Relaxed crystal structures

Sc2Pt2SnSb (P-4m2), relaxed in r2SCAN:
{"group": "P-4m2", "cell": {"a": 4.496, "c": 6.383}, "sites": [["Sb", "1a", 0, 0, 0], ["Sn", "1c", 0.5, 0.5, 0.5], ["Sc", "1b", 0.5, 0.5, 0], ["Sc", "1d", 0, 0, 0.5], ["Pt", "2g", 0, 0.5, 0.2491]]}

Sc3TlSb2Te2 (R-3m), relaxed in r2SCAN:
{"group": "R-3m", "cell": {"a": 4.199, "c": 44.756}, "sites": [["Tl", "3a", 0, 0, 0], ["Sc", "3b", 0, 0, 0.5], ["Sc", "6c", 0, 0, 0.2424], ["Sb", "6c", 0, 0, 0.129], ["Te", "6c", 0, 0, 0.3875]]}

LiSc3Sb2Te2 (R-3m), relaxed in r2SCAN:
{"group": "R-3m", "cell": {"a": 4.154, "c": 41.436}, "sites": [["Li", "3a", 0, 0, 0], ["Sc", "3b", 0, 0, 0.5], ["Sc", "6c", 0, 0, 0.2494], ["Sb", "6c", 0, 0, 0.1255], ["Te", "6c", 0, 0, 0.3768]]}

Sc3AgSb2Te2 (R3m), relaxed in r2SCAN:
{"group": "R3m", "cell": {"a": 4.198, "c": 42.87}, "sites": [["Sc", "3a", 0, 0, 0], ["Sc", "3a", 0, 0, 0.4126], ["Sc", "3a", 0, 0, 0.5877], ["Sb", "3a", 0, 0, 0.2933], ["Sb", "3a", 0, 0, 0.7053], ["Te", "3a", 0, 0, 0.1162], ["Te", "3a", 0, 0, 0.8813], ["Ag", "3a", 0, 0, 0.179]]}

Tl2Sc6Sb3Te6 (P-31m), relaxed in r2SCAN:
{"group": "P-31m", "cell": {"a": 7.226, "c": 11.562}, "sites": [["Sb", "1a", 0, 0, 0], ["Sb", "2c", "1/3", "2/3", 0], ["Tl", "2d", "1/3", "2/3", 0.5], ["Sc", "6k", 0.3349, 0, 0.1508], ["Te", "6k", 0.668, 0, 0.2908]]}

Tl2Sc6Sb3Te6 (P-31m), relaxed in PBEsol:
{"group": "P-31m", "cell": {"a": 7.094, "c": 11.371}, "sites": [["Sb", "1a", 0, 0, 0], ["Sb", "2c", "1/3", "2/3", 0], ["Tl", "2d", "1/3", "2/3", 0.5], ["Sc", "6k", 0.335, 0, 0.1518], ["Te", "6k", 0.6684, 0, 0.2951]]}

Tl2Sc6Sb3Se6 (P-31m), relaxed in r2SCAN:
{"group": "P-31m", "cell": {"a": 6.856, "c": 11.383}, "sites": [["Sb", "1a", 0, 0, 0], ["Sb", "2c", "1/3", "2/3", 0], ["Tl", "2d", "1/3", "2/3", 0.5], ["Sc", "6k", 0.3338, 0, 0.1684], ["Se", "6k", 0.6669, 0, 0.2904]]}

Li2Sc6Sb3Se6 (P-31m), relaxed in PBEsol:
{"group": "P-31m", "cell": {"a": 6.692, "c": 9.927}, "sites": [["Sb", "1a", 0, 0, 0], ["Sb", "2c", "1/3", "2/3", 0], ["Li", "2d", "1/3", "2/3", 0.5], ["Sc", "6k", 0.3325, 0, 0.1934], ["Se", "6k", 0.6652, 0, 0.336]]}

Li2Sc6Sb3Te6 (C2/m), relaxed in r2SCAN:
{"group": "C2/m", "cell": {"a": 7.142, "b": 12.368, "c": 10.703, "beta": 102.86}, "sites": [["Sb", "2a", 0, 0, 0], ["Sb", "4g", 0, 0.3345, 0], ["Li", "4h", 0, 0.1664, 0.5], ["Sc", "4i", 0.3904, 0, 0.1721], ["Sc", "8j", 0.3897, 0.3331, 0.1682], ["Te", "4i", 0.7765, 0, 0.3279], ["Te", "8j", 0.7759, 0.3331, 0.3283]]}

Tl2Sc6Sb3Te6 (P63/mcm), relaxed in r2SCAN:
{"group": "P6_3/mcm", "cell": {"a": 7.2, "c": 23.384}, "sites": [["Sb", "2b", 0, 0, 0], ["Sb", "4d", "1/3", "2/3", 0], ["Tl", "4c", "1/3", "2/3", 0.25], ["Sc", "12k", 0.3347, 0, 0.0752], ["Te", "12k", 0.6679, 0, 0.1448]]}

Tl2Sc6Sb3Te6 (R-3), relaxed in r2SCAN:
{"group": "R-3", "cell": {"a": 7.223, "c": 34.733}, "sites": [["Sb", "3a", 0, 0, 0], ["Sb", "6c", 0, 0, 0.3336], ["Tl", "6c", 0, 0, 0.1667], ["Sc", "18f", 0.3339, 0.0027, 0.0503], ["Te", "18f", 0.6647, -0.0022, 0.0969]]}
